Relaxed structures: P-4m2 AlGaAs2(100) [zincblende (110)] on Cm ScAl3N4(010) [wurtzite (11-20)]

5 cells of AlGaAs2(100) on 2 of ScAl3N4(010), with [001] along [001]; the film is strained by +1.2% and −1.4% in the plane and +0.4% along its normal. The learned potential PET-MAD placed the film on the substrate, for up to three pairs of terminations. DFT then relaxed up to 6 Å on each side of the interface, with the rest of the substrate held and the rest of the film rigid, and the same atoms of each slab alone.

The interface (102 Al, 60 As, 30 Ga, 96 N and 24 Sc atoms), relaxed in r2SCAN+rVV10:
312
Lattice="5.592 0 0 0.0007 20.2223 0 0 0 56" pbc="T T F"
Sc 2.716 4.989 7.031
Sc 2.717 15.1 7.031
N 4.553 9.406 7.112
N 4.553 19.517 7.112
N 4.642 4.471 7.315
N 4.642 14.582 7.315
N 2.857 1.934 7.398
N 2.779 6.927 7.393
N 2.858 12.045 7.398
N 2.779 17.038 7.393
Al 3.014 0.13 7.482
Al 4.407 7.66 7.516
Al 3.014 10.241 7.482
Al 4.408 17.771 7.516
Al 4.484 2.709 7.609
Al 4.484 12.82 7.609
N 1.727 4.414 8.726
Sc 0.026 10.06 8.707
N 1.728 14.525 8.726
Sc 0.026 20.172 8.707
Al 5.574 5.096 8.805
Al 1.869 7.601 8.848
N 2.005 9.515 8.846
Al 5.574 15.207 8.805
Al 1.869 17.712 8.848
N 2.005 19.626 8.846
N 0.006 2.033 8.903
Al 1.829 2.548 8.853
N 0.002 7.06 8.86
N 0.006 12.145 8.903
Al 1.83 12.659 8.853
N 0.002 17.171 8.86
N 4.776 4.523 10.449
Sc 2.772 5.04 10.384
N 4.581 9.48 10.384
N 4.776 14.634 10.449
Sc 2.773 15.152 10.384
N 4.581 19.592 10.384
Al 2.841 0.035 10.452
N 2.82 2.008 10.457
Al 4.686 2.615 10.494
N 2.784 7.117 10.472
Al 4.636 7.603 10.478
Al 2.841 10.146 10.452
N 2.82 12.119 10.457
Al 4.686 12.726 10.494
N 2.784 17.228 10.472
Al 4.636 17.714 10.478
Sc 0.001 -0.002 12.038
N 0.002 2.079 12.038
Al 1.863 2.544 12.038
N 1.758 4.414 12.038
Al 0.037 5.108 12.038
N 0.039 7.068 12.038
Al 1.907 7.681 12.038
N 1.998 9.583 12.038
Sc 0.002 10.11 12.038
N 0.003 12.19 12.038
Al 1.863 12.656 12.038
N 1.758 14.525 12.038
Al 0.037 15.219 12.038
N 0.04 17.179 12.038
Al 1.907 17.792 12.038
N 1.998 19.694 12.038
Al 2.833 0.052 13.639
N 2.835 2.012 13.639
Al 4.702 2.625 13.639
N 4.794 4.527 13.639
Sc 2.797 5.054 13.639
N 2.799 7.134 13.639
Al 4.659 7.6 13.639
N 4.554 9.47 13.639
Al 2.833 10.163 13.639
N 2.835 12.123 13.639
Al 4.703 12.736 13.639
N 4.794 14.639 13.639
Sc 2.798 15.165 13.639
N 2.799 17.245 13.639
Al 4.659 17.711 13.639
N 4.555 19.581 13.639
Sc 0.001 -0.002 15.239
N 0.002 2.079 15.239
Al 1.863 2.544 15.239
N 1.758 4.414 15.239
Al 0.037 5.108 15.239
N 0.039 7.068 15.239
Al 1.907 7.681 15.239
N 1.998 9.583 15.239
Sc 0.002 10.11 15.239
N 0.003 12.19 15.239
Al 1.863 12.656 15.239
N 1.758 14.525 15.239
Al 0.037 15.219 15.239
N 0.04 17.179 15.239
Al 1.907 17.792 15.239
N 1.998 19.694 15.239
Al 2.833 0.052 16.84
N 2.835 2.012 16.84
Al 4.702 2.625 16.84
N 4.794 4.527 16.84
Sc 2.797 5.054 16.84
N 2.799 7.134 16.84
Al 4.659 7.6 16.84
N 4.554 9.47 16.84
Al 2.833 10.163 16.84
N 2.835 12.123 16.84
Al 4.703 12.736 16.84
N 4.794 14.639 16.84
Sc 2.798 15.165 16.84
N 2.799 17.245 16.84
Al 4.659 17.711 16.84
N 4.555 19.581 16.84
Sc 0.001 -0.002 18.441
N 0.002 2.079 18.441
Al 1.863 2.544 18.441
N 1.758 4.414 18.441
Al 0.037 5.108 18.441
N 0.039 7.068 18.441
Al 1.907 7.681 18.441
N 1.998 9.583 18.441
Sc 0.002 10.11 18.441
N 0.003 12.19 18.441
Al 1.863 12.656 18.441
N 1.758 14.525 18.441
Al 0.037 15.219 18.441
N 0.04 17.179 18.441
Al 1.907 17.792 18.441
N 1.998 19.694 18.441
N 2.844 2.026 20.027
Al 4.708 2.63 20.007
N 4.795 4.542 20.034
N 2.813 7.114 20.003
Al 4.657 7.6 20.005
Al 2.816 10.15 20.048
Al 4.66 12.705 20.045
N 2.833 17.213 19.969
Al 4.675 17.727 20.005
Al 2.855 0.063 20.069
Sc 2.802 5.032 20.058
N 4.553 9.484 20.063
N 2.781 12.114 20.067
N 4.759 14.601 20.052
Sc 2.759 15.136 20.113
N 4.594 19.605 20.096
N 0.038 2.107 21.53
N 0.09 17.137 21.502
Al 1.945 17.762 21.522
Al 1.886 2.55 21.637
Al 0.061 5.108 21.625
N 0.059 7.079 21.562
Al 1.918 7.634 21.578
N 1.968 9.541 21.634
Al 1.744 12.619 21.635
Sc 0.039 0.048 21.742
N 1.797 4.438 21.707
Sc 5.551 10.025 21.726
N 5.485 12.106 21.681
Al 5.559 15.186 21.682
N 2.042 19.675 21.717
N 1.699 14.477 21.765
N 2.981 17.086 22.994
N 2.87 7.075 23.137
Al 4.771 17.676 23.107
N 2.926 2.054 23.197
Al 4.77 2.633 23.158
N 4.835 4.56 23.239
Al 4.699 7.53 23.163
Al 2.744 10.102 23.247
Al 4.487 12.595 23.247
Al 2.935 0.067 23.347
N 4.473 9.414 23.348
N 2.623 12.028 23.266
N 4.625 14.469 23.279
Sc 2.825 5.003 23.353
N 4.642 19.522 23.373
Sc 2.642 15.074 23.454
N 0.361 16.898 24.307
Al 1.897 17.718 24.302
N 0.243 1.877 24.394
N 0.207 7.099 24.609
Al 1.927 7.68 24.609
Al 1.453 12.436 24.702
Al 1.852 2.586 24.797
Al 0.065 5.233 24.806
N 1.821 9.577 24.832
Al 5.488 15.243 24.786
N 5.271 11.812 24.876
N 2.113 19.378 24.95
Sc 0.144 0.035 24.982
N 1.789 4.616 25.119
N 1.454 14.218 25.132
Sc 5.313 9.546 25.151
As 4.024 12.078 26.388
Al 2.555 9.901 26.54
As 3.902 16.23 26.566
Al 2.771 18.772 26.626
Al 2.535 5.345 26.671
As 3.702 7.85 26.736
Al 2.441 14.352 26.669
As 4.497 4.052 26.794
Al 3.005 2.057 26.899
As 4.364 0.13 27.187
As 1.108 10.084 28.522
Ga 5.345 7.918 28.607
Ga 5.33 12.104 28.633
Ga 5.392 16.241 28.594
As 1.38 18.162 28.627
As 1.326 6.037 28.707
As 1.148 14.109 28.692
As 1.457 2.075 28.862
Ga 5.59 4.03 28.904
Ga 0.159 0.018 29.055
Al 2.585 10.068 30.623
Al 2.698 6.086 30.727
As 4.074 8.106 30.703
As 3.977 12.098 30.673
Al 2.629 14.15 30.684
As 4.09 16.134 30.691
Al 2.705 18.145 30.705
Al 2.777 2.022 30.827
As 4.078 4.066 30.789
As 4.09 20.178 30.816
As 1.287 2 32.735
Ga 5.479 4.025 32.735
As 1.287 6.045 32.735
Ga 5.479 8.07 32.735
As 1.287 10.089 32.735
Ga 5.48 12.114 32.735
As 1.287 14.133 32.735
Ga 5.48 16.159 32.735
As 1.288 18.178 32.735
Ga 5.48 20.203 32.735
Al 2.684 2.018 34.741
As 4.067 4.042 34.74
Al 2.684 6.062 34.741
As 4.067 8.086 34.74
Al 2.684 10.106 34.741
As 4.067 12.13 34.74
Al 2.684 14.151 34.741
As 4.067 16.175 34.74
Al 2.684 18.195 34.741
As 4.068 20.219 34.74
As 1.287 2 36.747
Ga 5.479 4.025 36.747
As 1.287 6.045 36.747
Ga 5.479 8.07 36.747
As 1.287 10.089 36.747
Ga 5.48 12.114 36.747
As 1.287 14.133 36.747
Ga 5.48 16.159 36.747
As 1.288 18.178 36.747
Ga 5.48 20.203 36.747
Al 2.684 2.018 38.753
As 4.067 4.042 38.752
Al 2.684 6.062 38.753
As 4.067 8.086 38.752
Al 2.684 10.106 38.753
As 4.067 12.13 38.752
Al 2.684 14.151 38.753
As 4.067 16.175 38.752
Al 2.684 18.195 38.753
As 4.068 20.219 38.752
As 1.287 2 40.758
Ga 5.479 4.025 40.758
As 1.287 6.045 40.758
Ga 5.479 8.07 40.758
As 1.287 10.089 40.758
Ga 5.48 12.114 40.758
As 1.287 14.133 40.758
Ga 5.48 16.159 40.758
As 1.288 18.178 40.758
Ga 5.48 20.203 40.758
Al 2.684 2.018 42.765
As 4.067 4.042 42.764
Al 2.684 6.062 42.765
As 4.067 8.086 42.764
Al 2.684 10.106 42.765
As 4.067 12.13 42.764
Al 2.684 14.151 42.765
As 4.067 16.175 42.764
Al 2.684 18.195 42.765
As 4.068 20.219 42.764
Ga 5.497 4.038 44.746
Ga 5.497 8.083 44.746
Ga 5.497 12.127 44.746
Ga 5.497 16.172 44.746
Ga 5.497 20.216 44.746
As 1.315 2.016 44.792
As 1.315 6.06 44.792
As 1.316 10.105 44.792
As 1.316 14.149 44.792
As 1.316 18.194 44.792
As 4.062 4.042 46.75
As 4.062 8.086 46.75
As 4.062 12.13 46.75
As 4.062 16.175 46.75
As 4.062 20.219 46.75
Al 2.673 2.019 46.871
Al 2.673 6.064 46.871
Al 2.673 10.108 46.871
Al 2.674 14.152 46.871
Al 2.674 18.197 46.871
Ga 0.308 4.042 48.324
Ga 0.308 8.087 48.324
Ga 0.308 12.131 48.324
Ga 0.308 16.176 48.324
Ga 0.308 20.22 48.324
As 1.459 2.022 49.014
As 1.459 6.066 49.014
As 1.459 10.111 49.014
As 1.459 14.155 49.014
As 1.459 18.2 49.014

The strained slab of P-4m2 AlGaAs2(100) [zincblende (110)] alone (30 Al, 60 As and 30 Ga atoms), relaxed in r2SCAN+rVV10:
120
Lattice="5.592 0 0 0.0007 20.2223 0 0 0 35.84" pbc="T T F"
As 4.227 4.009 6.649
As 4.227 8.053 6.648
As 4.227 12.098 6.649
As 4.227 16.142 6.649
As 4.228 20.187 6.648
Al 3.064 1.986 7.307
Al 3.064 6.031 7.308
Al 3.064 10.075 7.308
Al 3.064 14.12 7.308
Al 3.065 18.165 7.308
Ga 5.424 4.009 8.808
Ga 5.425 8.053 8.808
Ga 5.425 12.098 8.809
Ga 5.425 16.142 8.809
Ga 5.425 20.187 8.808
As 1.242 1.987 8.896
As 1.242 6.031 8.897
As 1.242 10.075 8.897
As 1.242 14.12 8.897
As 1.242 18.165 8.897
Al 2.658 1.987 10.912
As 4.058 4.009 10.878
Al 2.658 6.031 10.912
As 4.059 8.053 10.878
Al 2.658 10.076 10.912
As 4.059 12.098 10.878
Al 2.658 14.12 10.912
As 4.059 16.142 10.878
Al 2.659 18.165 10.912
As 4.059 20.187 10.878
As 1.252 1.981 12.904
Ga 5.444 4.006 12.904
As 1.252 6.025 12.904
Ga 5.444 8.05 12.904
As 1.252 10.07 12.904
Ga 5.444 12.095 12.904
As 1.252 14.114 12.904
Ga 5.445 16.139 12.904
As 1.252 18.159 12.904
Ga 5.445 20.184 12.904
Al 2.648 1.998 14.91
As 4.032 4.022 14.909
Al 2.649 6.043 14.91
As 4.032 8.067 14.909
Al 2.649 10.087 14.91
As 4.032 12.111 14.909
Al 2.649 14.132 14.91
As 4.032 16.155 14.909
Al 2.649 18.176 14.91
As 4.032 20.2 14.909
As 1.252 1.981 16.916
Ga 5.444 4.006 16.916
As 1.252 6.025 16.916
Ga 5.444 8.05 16.916
As 1.252 10.07 16.916
Ga 5.444 12.095 16.916
As 1.252 14.114 16.916
Ga 5.445 16.139 16.916
As 1.252 18.159 16.916
Ga 5.445 20.184 16.916
Al 2.648 1.998 18.922
As 4.032 4.022 18.921
Al 2.649 6.043 18.922
As 4.032 8.067 18.921
Al 2.649 10.087 18.922
As 4.032 12.111 18.921
Al 2.649 14.132 18.922
As 4.032 16.155 18.921
Al 2.649 18.176 18.922
As 4.032 20.2 18.921
As 1.252 1.981 20.927
Ga 5.444 4.006 20.927
As 1.252 6.025 20.927
Ga 5.444 8.05 20.927
As 1.252 10.07 20.927
Ga 5.444 12.095 20.927
As 1.252 14.114 20.927
Ga 5.445 16.139 20.927
As 1.252 18.159 20.927
Ga 5.445 20.184 20.927
Al 2.648 1.998 22.934
As 4.032 4.022 22.933
Al 2.649 6.043 22.934
As 4.032 8.067 22.933
Al 2.649 10.087 22.934
As 4.032 12.111 22.933
Al 2.649 14.132 22.934
As 4.032 16.155 22.933
Al 2.649 18.176 22.934
As 4.032 20.2 22.933
Ga 5.462 4.019 24.915
Ga 5.462 8.063 24.915
Ga 5.462 12.108 24.915
Ga 5.462 16.152 24.915
Ga 5.462 20.197 24.915
As 1.28 1.996 24.961
As 1.28 6.041 24.961
As 1.28 10.085 24.961
As 1.281 14.13 24.961
As 1.281 18.174 24.961
As 4.027 4.022 26.919
As 4.027 8.066 26.919
As 4.027 12.111 26.919
As 4.027 16.155 26.919
As 4.027 20.2 26.919
Al 2.638 2 27.04
Al 2.638 6.044 27.04
Al 2.638 10.089 27.04
Al 2.639 14.133 27.04
Al 2.639 18.178 27.04
Ga 0.272 4.023 28.493
Ga 0.273 8.067 28.493
Ga 0.273 12.112 28.493
Ga 0.273 16.156 28.493
Ga 0.273 20.201 28.493
As 1.424 2.002 29.183
As 1.424 6.047 29.183
As 1.424 10.091 29.183
As 1.424 14.136 29.183
As 1.424 18.18 29.183

The interface (102 Al, 60 As, 30 Ga, 96 N and 24 Sc atoms), relaxed in r2SCAN+rVV10:
312
Lattice="5.592 0 0 0.0007 20.2223 0 0 0 56" pbc="T T F"
Sc 2.716 4.989 7.019
Sc 2.717 15.1 7.019
N 4.553 9.406 7.099
N 4.553 19.517 7.099
N 4.642 4.471 7.302
N 4.642 14.582 7.302
N 2.857 1.934 7.385
N 2.779 6.927 7.38
N 2.858 12.045 7.385
N 2.779 17.038 7.38
Al 3.014 0.13 7.469
Al 4.407 7.66 7.503
Al 3.014 10.241 7.469
Al 4.408 17.771 7.503
Al 4.484 2.709 7.596
Al 4.484 12.82 7.596
N 1.727 4.414 8.713
Sc 0.026 10.06 8.694
N 1.728 14.525 8.713
Sc 0.026 20.172 8.694
Al 1.829 2.548 8.84
Al 5.574 5.096 8.792
N 0.002 7.06 8.847
Al 1.869 7.601 8.835
N 2.005 9.515 8.833
Al 1.83 12.659 8.84
Al 5.574 15.207 8.792
N 0.002 17.171 8.847
Al 1.869 17.712 8.835
N 2.005 19.626 8.833
N 0.006 2.033 8.89
N 0.006 12.145 8.89
Al 2.841 0.035 10.439
N 2.82 2.008 10.444
N 4.776 4.523 10.436
Sc 2.772 5.04 10.371
N 4.581 9.48 10.371
Al 2.841 10.146 10.439
N 2.82 12.119 10.444
N 4.776 14.634 10.436
Sc 2.773 15.152 10.371
N 4.581 19.592 10.371
Al 4.686 2.615 10.481
N 2.784 7.117 10.459
Al 4.636 7.603 10.464
Al 4.686 12.726 10.481
N 2.784 17.228 10.459
Al 4.636 17.714 10.464
Sc 0.001 -0.002 12.025
N 0.002 2.079 12.025
Al 1.863 2.544 12.025
N 1.758 4.414 12.025
Al 0.037 5.108 12.025
N 0.039 7.068 12.025
Al 1.907 7.681 12.025
N 1.998 9.583 12.025
Sc 0.002 10.11 12.025
N 0.003 12.19 12.025
Al 1.863 12.656 12.025
N 1.758 14.525 12.025
Al 0.037 15.219 12.025
N 0.04 17.179 12.025
Al 1.907 17.792 12.025
N 1.998 19.694 12.025
Al 2.833 0.052 13.626
N 2.835 2.012 13.626
Al 4.702 2.625 13.626
N 4.794 4.527 13.626
Sc 2.797 5.054 13.626
N 2.799 7.134 13.626
Al 4.659 7.6 13.626
N 4.554 9.47 13.626
Al 2.833 10.163 13.626
N 2.835 12.123 13.626
Al 4.703 12.736 13.626
N 4.794 14.639 13.626
Sc 2.798 15.165 13.626
N 2.799 17.245 13.626
Al 4.659 17.711 13.626
N 4.555 19.581 13.626
Sc 0.001 -0.002 15.226
N 0.002 2.079 15.226
Al 1.863 2.544 15.226
N 1.758 4.414 15.226
Al 0.037 5.108 15.226
N 0.039 7.068 15.226
Al 1.907 7.681 15.226
N 1.998 9.583 15.226
Sc 0.002 10.11 15.226
N 0.003 12.19 15.226
Al 1.863 12.656 15.226
N 1.758 14.525 15.226
Al 0.037 15.219 15.226
N 0.04 17.179 15.226
Al 1.907 17.792 15.226
N 1.998 19.694 15.226
Al 2.833 0.052 16.827
N 2.835 2.012 16.827
Al 4.702 2.625 16.827
N 4.794 4.527 16.827
Sc 2.797 5.054 16.827
N 2.799 7.134 16.827
Al 4.659 7.6 16.827
N 4.554 9.47 16.827
Al 2.833 10.163 16.827
N 2.835 12.123 16.827
Al 4.703 12.736 16.827
N 4.794 14.639 16.827
Sc 2.798 15.165 16.827
N 2.799 17.245 16.827
Al 4.659 17.711 16.827
N 4.555 19.581 16.827
Sc 0.001 -0.002 18.428
N 0.002 2.079 18.428
Al 1.863 2.544 18.428
N 1.758 4.414 18.428
Al 0.037 5.108 18.428
N 0.039 7.068 18.428
Al 1.907 7.681 18.428
N 1.998 9.583 18.428
Sc 0.002 10.11 18.428
N 0.003 12.19 18.428
Al 1.863 12.656 18.428
N 1.758 14.525 18.428
Al 0.037 15.219 18.428
N 0.04 17.179 18.428
Al 1.907 17.792 18.428
N 1.998 19.694 18.428
Al 2.845 0.045 20.035
N 2.843 2.025 19.991
Al 4.695 2.651 19.963
N 4.784 4.559 20.036
N 2.803 7.124 20.002
Al 4.657 7.595 20.002
Al 2.821 10.149 20.043
Al 4.671 12.7 20.029
N 4.769 14.591 20.027
N 2.829 17.202 19.964
Al 4.668 17.726 19.992
Sc 2.781 5.05 20.094
N 4.558 9.488 20.052
N 2.793 12.117 20.055
Sc 2.775 15.13 20.084
N 4.587 19.605 20.081
N 0.029 2.115 21.46
Al 1.864 2.565 21.541
N 0.08 17.102 21.484
Al 1.917 17.734 21.525
N 0.048 7.081 21.551
Al 1.915 7.646 21.602
Al 1.78 12.624 21.635
Al 5.585 15.178 21.632
N 1.976 19.631 21.617
Sc 0.013 0.06 21.745
Al 0.037 5.105 21.675
N 1.987 9.574 21.654
Sc 5.566 10.043 21.708
N 5.514 12.137 21.671
N 1.728 14.489 21.741
N 1.805 4.44 21.803
N 2.946 17.11 23.022
N 2.897 1.894 23.059
Al 4.695 2.554 23.062
N 2.865 7.121 23.145
Al 4.762 17.644 23.06
Al 4.697 7.544 23.183
Al 4.553 12.683 23.227
Al 2.847 20.191 23.203
N 4.749 4.426 23.253
Al 2.785 10.109 23.282
N 2.685 12.093 23.287
N 4.681 14.566 23.259
N 4.528 19.45 23.266
N 4.54 9.457 23.37
Sc 2.685 15.11 23.412
Sc 2.791 5.058 23.521
N 0.152 1.571 24.183
Al 1.699 2.358 24.366
N 0.353 17.096 24.375
N 0.222 6.842 24.454
Al 1.994 17.742 24.463
Al 1.848 7.616 24.689
Al 1.577 12.619 24.742
Al 0.081 5.049 24.815
Al 5.513 15.395 24.758
N 1.997 19.529 24.824
N 1.882 9.591 24.878
N 5.368 12.045 24.874
Sc 5.499 20.026 24.941
N 1.697 4.008 25.116
Sc 5.446 9.913 25.096
N 1.48 14.41 25.117
As 4.074 12.434 26.346
As 3.874 16.6 26.432
Ga 2.717 10.181 26.607
Ga 2.804 6.708 26.737
Ga 2.421 14.771 26.733
Ga 2.574 19.462 26.667
As 3.953 1.123 26.778
Ga 2.528 3.369 26.803
As 4.345 4.85 26.887
As 4.351 8.535 27.013
Al 5.259 16.806 28.499
As 1.079 18.886 28.542
As 1.357 10.786 28.625
Al 5.363 12.642 28.589
Al 5.351 0.815 28.714
As 1.058 14.725 28.717
As 1.242 2.777 28.791
As 1.403 6.761 28.808
Al 5.545 4.825 28.935
Al 0.025 8.756 28.957
As 4.007 16.854 30.639
Ga 2.563 18.871 30.628
As 4.02 0.648 30.747
Ga 2.676 2.695 30.747
Ga 2.669 10.81 30.729
As 4.043 12.812 30.667
Ga 2.598 14.823 30.681
As 4.034 4.725 30.808
Ga 2.705 6.755 30.797
As 4.054 8.799 30.805
Al 5.446 0.676 32.733
As 1.238 2.696 32.732
Al 5.447 4.72 32.733
As 1.238 6.74 32.732
Al 5.447 8.764 32.733
As 1.238 10.785 32.732
Al 5.447 12.809 32.733
As 1.238 14.829 32.732
Al 5.447 16.853 32.733
As 1.238 18.874 32.732
As 4.05 0.693 34.738
Ga 2.65 2.712 34.738
As 4.05 4.737 34.738
Ga 2.65 6.757 34.738
As 4.05 8.782 34.738
Ga 2.65 10.801 34.738
As 4.05 12.826 34.738
Ga 2.651 14.846 34.738
As 4.05 16.871 34.738
Ga 2.651 18.89 34.738
Al 5.446 0.676 36.744
As 1.238 2.696 36.744
Al 5.447 4.72 36.744
As 1.238 6.74 36.744
Al 5.447 8.764 36.744
As 1.238 10.785 36.744
Al 5.447 12.809 36.744
As 1.238 14.829 36.744
Al 5.447 16.853 36.744
As 1.238 18.874 36.744
As 4.05 0.693 38.75
Ga 2.65 2.712 38.75
As 4.05 4.737 38.75
Ga 2.65 6.757 38.75
As 4.05 8.782 38.75
Ga 2.65 10.801 38.75
As 4.05 12.826 38.75
Ga 2.651 14.846 38.75
As 4.05 16.871 38.75
Ga 2.651 18.89 38.75
Al 5.446 0.676 40.756
As 1.238 2.696 40.756
Al 5.447 4.72 40.756
As 1.238 6.74 40.756
Al 5.447 8.764 40.756
As 1.238 10.785 40.756
Al 5.447 12.809 40.756
As 1.238 14.829 40.756
Al 5.447 16.853 40.756
As 1.238 18.874 40.756
As 4.05 0.693 42.762
Ga 2.65 2.712 42.762
As 4.05 4.737 42.762
Ga 2.65 6.757 42.762
As 4.05 8.782 42.762
Ga 2.65 10.801 42.762
As 4.05 12.826 42.762
Ga 2.651 14.846 42.762
As 4.05 16.871 42.762
Ga 2.651 18.89 42.762
Al 5.458 0.691 44.753
As 1.26 2.714 44.781
Al 5.458 4.736 44.753
As 1.26 6.758 44.781
Al 5.459 8.78 44.753
As 1.26 10.803 44.781
Al 5.459 12.825 44.753
As 1.26 14.847 44.781
Al 5.459 16.869 44.753
As 1.261 18.892 44.781
As 4.042 0.688 46.761
As 4.042 4.732 46.761
As 4.042 8.777 46.761
As 4.042 12.821 46.761
As 4.042 16.866 46.761
Ga 2.633 2.709 46.851
Ga 2.633 6.754 46.851
Ga 2.633 10.798 46.851
Ga 2.633 14.843 46.851
Ga 2.633 18.887 46.851
Al 0.267 0.69 48.359
Al 0.268 4.734 48.359
Al 0.268 8.779 48.359
Al 0.268 12.823 48.359
Al 0.268 16.868 48.359
As 1.434 2.71 49.009
As 1.434 6.754 49.009
As 1.434 10.799 49.009
As 1.435 14.843 49.009
As 1.435 18.887 49.009

The strained slab of P-4m2 AlGaAs2(100) [zincblende (110)] alone (30 Al, 60 As and 30 Ga atoms), relaxed in r2SCAN+rVV10:
120
Lattice="5.592 0 0 0.0007 20.2223 0 0 0 35.84" pbc="T T F"
As 4.199 0.689 6.659
As 4.201 4.734 6.658
As 4.201 8.778 6.657
As 4.201 12.822 6.658
As 4.2 16.866 6.659
Ga 3.047 2.712 7.348
Ga 3.048 6.757 7.348
Ga 3.047 10.8 7.348
Ga 3.047 14.844 7.349
Ga 3.048 18.889 7.349
Al 5.415 0.689 8.802
Al 5.415 4.734 8.802
Al 5.415 8.778 8.802
Al 5.415 12.822 8.802
Al 5.415 16.867 8.802
As 1.214 2.712 8.918
As 1.214 6.756 8.918
As 1.214 10.8 8.918
As 1.214 14.844 8.919
As 1.214 18.889 8.919
As 4.057 0.689 10.874
Ga 2.651 2.712 10.923
As 4.057 4.734 10.875
Ga 2.651 6.756 10.922
As 4.057 8.778 10.874
Ga 2.651 10.8 10.922
As 4.057 12.822 10.875
Ga 2.651 14.845 10.923
As 4.057 16.867 10.875
Ga 2.652 18.89 10.923
Al 5.433 0.686 12.904
As 1.225 2.707 12.904
Al 5.434 4.731 12.904
As 1.225 6.751 12.904
Al 5.434 8.775 12.904
As 1.225 10.795 12.904
Al 5.434 12.819 12.904
As 1.225 14.84 12.904
Al 5.434 16.864 12.904
As 1.225 18.884 12.904
As 4.037 0.704 14.91
Ga 2.637 2.723 14.91
As 4.037 4.748 14.91
Ga 2.637 6.767 14.91
As 4.037 8.793 14.91
Ga 2.637 10.812 14.91
As 4.037 12.837 14.91
Ga 2.638 14.856 14.91
As 4.037 16.881 14.91
Ga 2.638 18.901 14.91
Al 5.433 0.686 16.916
As 1.225 2.707 16.916
Al 5.434 4.731 16.916
As 1.225 6.751 16.916
Al 5.434 8.775 16.916
As 1.225 10.795 16.916
Al 5.434 12.819 16.916
As 1.225 14.84 16.916
Al 5.434 16.864 16.916
As 1.225 18.884 16.916
As 4.037 0.704 18.922
Ga 2.637 2.723 18.922
As 4.037 4.748 18.922
Ga 2.637 6.767 18.922
As 4.037 8.793 18.922
Ga 2.637 10.812 18.922
As 4.037 12.837 18.922
Ga 2.638 14.856 18.922
As 4.037 16.881 18.922
Ga 2.638 18.901 18.922
Al 5.433 0.686 20.928
As 1.225 2.707 20.927
Al 5.434 4.731 20.928
As 1.225 6.751 20.927
Al 5.434 8.775 20.928
As 1.225 10.795 20.927
Al 5.434 12.819 20.928
As 1.225 14.84 20.927
Al 5.434 16.864 20.928
As 1.225 18.884 20.927
As 4.037 0.704 22.934
Ga 2.637 2.723 22.934
As 4.037 4.748 22.934
Ga 2.637 6.767 22.934
As 4.037 8.793 22.934
Ga 2.637 10.812 22.934
As 4.037 12.837 22.934
Ga 2.638 14.856 22.934
As 4.037 16.881 22.934
Ga 2.638 18.901 22.934
Al 5.445 0.702 24.925
Al 5.446 4.746 24.925
Al 5.446 8.791 24.925
Al 5.446 12.835 24.925
Al 5.446 16.88 24.925
As 1.247 2.724 24.953
As 1.247 6.769 24.953
As 1.247 10.813 24.953
As 1.247 14.858 24.953
As 1.248 18.902 24.953
As 4.029 0.698 26.933
As 4.029 4.743 26.933
As 4.029 8.787 26.933
As 4.029 12.832 26.933
As 4.029 16.876 26.933
Ga 2.62 2.72 27.023
Ga 2.62 6.764 27.023
Ga 2.62 10.809 27.023
Ga 2.62 14.853 27.023
Ga 2.62 18.898 27.023
Al 0.255 0.7 28.53
Al 0.255 4.745 28.53
Al 0.255 8.789 28.53
Al 0.255 12.834 28.53
Al 0.255 16.878 28.53
As 1.421 2.72 29.181
As 1.421 6.765 29.181
As 1.421 10.809 29.181
As 1.422 14.853 29.181
As 1.422 18.898 29.181
